Relaxed structures from a DFT study of H2 adsorbed on a free monolayer of MoS2

They can include metastable forms and reference structures, such as a clean host or a free molecule. Learned potentials proposed many of the starting structures, and made any amorphous part.

A slab (H2Mo16S32), relaxed in r2SCAN+rVV10 with the first atom held:
50
Lattice="12.6927 0 0 -6.3464 10.9922 0 0 0 20" pbc="T T F"
S 1.587 0.916 5
S 4.761 0.916 5
S 7.934 0.915 5
S 11.107 0.915 5.001
S 0.001 3.664 5
S 3.174 3.664 5
S 6.347 3.664 5
S 9.521 3.663 5
S -1.585 6.412 5
S 1.588 6.412 5
S 4.76 6.412 5
S 7.934 6.411 5
S -3.172 9.16 5
S 0.001 9.16 5
S 3.174 9.16 5
S 6.347 9.16 5
Mo 0.001 1.832 6.556
Mo 3.174 1.832 6.556
Mo 6.347 1.832 6.556
Mo 9.52 1.831 6.556
Mo -1.586 4.58 6.556
Mo 1.588 4.58 6.556
Mo 4.761 4.58 6.556
Mo 7.934 4.58 6.556
Mo -3.172 7.328 6.555
Mo 0.001 7.328 6.556
Mo 3.174 7.328 6.556
Mo 6.347 7.327 6.555
Mo -4.758 10.076 6.555
Mo -1.586 10.076 6.555
Mo 1.588 10.076 6.556
Mo 4.761 10.076 6.556
S 1.587 0.915 8.111
S 4.761 0.915 8.111
S 7.934 0.915 8.111
S 11.107 0.916 8.111
S 0.001 3.664 8.111
S 3.174 3.664 8.111
S 6.347 3.664 8.111
S 9.52 3.664 8.111
S -1.586 6.412 8.111
S 1.588 6.412 8.111
S 4.761 6.412 8.111
S 7.934 6.412 8.111
S -3.172 9.16 8.111
S 0.001 9.16 8.111
S 3.174 9.16 8.111
S 6.348 9.159 8.11
H 5.293 9.771 11.067
H 4.736 10.096 11.435

A slab (H2Mo16S32), relaxed in r2SCAN+rVV10 with the first atom held:
50
Lattice="12.6927 0 0 -6.3464 10.9922 0 0 0 20" pbc="T T F"
S 1.587 0.916 5
S 4.759 0.916 5
S 7.932 0.916 5
S 11.106 0.916 5
S 0 3.664 5
S 3.173 3.664 5.001
S 6.346 3.664 5.001
S 9.519 3.664 5
S -1.587 6.412 5
S 1.586 6.412 5.001
S 4.759 6.412 5.001
S 7.933 6.412 5.001
S -3.174 9.16 5
S 0 9.161 5
S 3.173 9.16 5
S 6.346 9.16 5
Mo 0 1.832 6.555
Mo 3.173 1.832 6.556
Mo 6.346 1.832 6.556
Mo 9.519 1.832 6.555
Mo -1.587 4.58 6.555
Mo 1.586 4.58 6.557
Mo 4.759 4.58 6.556
Mo 7.932 4.58 6.556
Mo -3.174 7.328 6.556
Mo 0 7.328 6.556
Mo 3.173 7.328 6.556
Mo 6.346 7.328 6.556
Mo -4.76 10.076 6.556
Mo -1.587 10.076 6.556
Mo 1.586 10.076 6.556
Mo 4.759 10.076 6.556
S 1.586 0.916 8.111
S 4.759 0.916 8.111
S 7.933 0.916 8.111
S 11.106 0.916 8.111
S -0.002 3.664 8.11
S 3.173 3.664 8.112
S 6.346 3.664 8.111
S 9.519 3.664 8.111
S -1.587 6.412 8.111
S 1.586 6.413 8.111
S 4.759 6.412 8.111
S 7.933 6.412 8.111
S -3.174 9.16 8.111
S 0 9.16 8.111
S 3.173 9.16 8.111
S 6.346 9.161 8.111
H 1.012 4.543 11.103
H 1.682 4.579 11.42

A slab (H2Mo16S32), relaxed in r2SCAN+rVV10 with the first atom held:
50
Lattice="12.6927 0 0 -6.3464 10.9922 0 0 0 20" pbc="T T F"
S 1.587 0.916 5
S 4.76 0.916 5
S 7.933 0.916 5
S 11.106 0.916 5
S 0 3.664 5
S 3.174 3.664 5.001
S 6.347 3.664 5
S 9.52 3.664 5
S -1.586 6.412 5
S 1.587 6.412 5.001
S 4.76 6.412 5.001
S 7.933 6.412 5
S -3.173 9.16 5
S 0 9.16 5.001
S 3.173 9.16 5.001
S 6.347 9.16 5
Mo 0 1.832 6.555
Mo 3.174 1.832 6.556
Mo 6.347 1.832 6.556
Mo 9.52 1.832 6.556
Mo -1.586 4.58 6.556
Mo 1.587 4.58 6.556
Mo 4.76 4.58 6.556
Mo 7.933 4.58 6.556
Mo -3.173 7.328 6.555
Mo 0 7.328 6.556
Mo 3.174 7.328 6.556
Mo 6.347 7.328 6.556
Mo -4.759 10.076 6.556
Mo -1.586 10.076 6.556
Mo 1.587 10.076 6.556
Mo 4.76 10.076 6.556
S 1.587 0.916 8.111
S 4.76 0.916 8.111
S 7.933 0.916 8.111
S 11.107 0.916 8.111
S 0 3.664 8.111
S 3.174 3.664 8.111
S 6.347 3.664 8.111
S 9.52 3.664 8.111
S -1.586 6.412 8.111
S 1.587 6.412 8.111
S 4.76 6.412 8.111
S 7.933 6.412 8.111
S -3.173 9.16 8.11
S 0 9.16 8.111
S 3.174 9.16 8.111
S 6.347 9.16 8.111
H -3.118 10.851 11.01
H -3.226 10.928 11.74

A slab (H2Mo16S32), relaxed in r2SCAN+rVV10 with the first atom held:
50
Lattice="12.6927 0 0 -6.3464 10.9922 0 0 0 20" pbc="T T F"
S 1.587 0.916 5
S 4.761 0.916 5
S 7.934 0.916 5.001
S 11.107 0.916 5.001
S 0.001 3.664 5.001
S 3.174 3.664 5
S 6.347 3.664 5.001
S 9.521 3.664 5.001
S -1.586 6.412 5
S 1.588 6.412 5.001
S 4.761 6.412 5
S 7.934 6.412 5
S -3.172 9.16 5
S 0.001 9.16 5
S 3.174 9.16 5.001
S 6.347 9.16 5
Mo 0.001 1.832 6.556
Mo 3.174 1.832 6.555
Mo 6.347 1.832 6.556
Mo 9.52 1.832 6.556
Mo -1.585 4.58 6.556
Mo 1.588 4.58 6.556
Mo 4.761 4.58 6.556
Mo 7.934 4.58 6.556
Mo -3.172 7.328 6.556
Mo 0.001 7.328 6.556
Mo 3.175 7.328 6.556
Mo 6.348 7.328 6.555
Mo -4.759 10.076 6.556
Mo -1.586 10.076 6.556
Mo 1.588 10.076 6.556
Mo 4.761 10.076 6.556
S 1.588 0.916 8.111
S 4.76 0.916 8.111
S 7.934 0.916 8.111
S 11.107 0.916 8.111
S 0.001 3.664 8.112
S 3.174 3.663 8.111
S 6.347 3.664 8.111
S 9.52 3.664 8.111
S -1.586 6.412 8.111
S 1.587 6.412 8.111
S 4.762 6.412 8.111
S 7.934 6.412 8.111
S -3.172 9.16 8.111
S 0.001 9.16 8.111
S 3.174 9.16 8.112
S 6.348 9.16 8.111
H 2.843 5.7 11.077
H 3.377 5.445 11.526

A slab (H2Mo16S32), relaxed in r2SCAN+rVV10 with the first atom held:
50
Lattice="12.6927 0 0 -6.3464 10.9922 0 0 0 20" pbc="T T F"
S 1.587 0.916 5
S 4.76 0.916 5
S 7.933 0.916 5
S 11.107 0.915 5
S 0 3.664 5
S 3.173 3.664 5
S 6.347 3.664 5
S 9.52 3.664 5
S -1.586 6.412 5
S 1.587 6.412 5
S 4.76 6.412 5
S 7.933 6.412 5
S -3.173 9.16 5
S 0 9.16 5
S 3.174 9.16 5
S 6.346 9.16 5
Mo 0 1.832 6.555
Mo 3.174 1.832 6.555
Mo 6.347 1.832 6.555
Mo 9.52 1.832 6.555
Mo -1.586 4.58 6.555
Mo 1.587 4.58 6.555
Mo 4.76 4.58 6.555
Mo 7.933 4.58 6.555
Mo -3.173 7.328 6.555
Mo 0 7.328 6.555
Mo 3.174 7.328 6.555
Mo 6.347 7.328 6.555
Mo -4.759 10.076 6.555
Mo -1.586 10.076 6.555
Mo 1.587 10.076 6.555
Mo 4.76 10.076 6.556
S 1.587 0.916 8.111
S 4.76 0.916 8.11
S 7.933 0.916 8.111
S 11.107 0.917 8.111
S 0 3.664 8.11
S 3.173 3.664 8.11
S 6.347 3.664 8.11
S 9.52 3.664 8.11
S -1.586 6.412 8.11
S 1.587 6.412 8.11
S 4.76 6.412 8.111
S 7.933 6.412 8.11
S -3.173 9.16 8.11
S 0 9.16 8.11
S 3.173 9.16 8.111
S 6.348 9.16 8.11
H 4.388 10.049 11.241
H 5.128 10.041 11.181
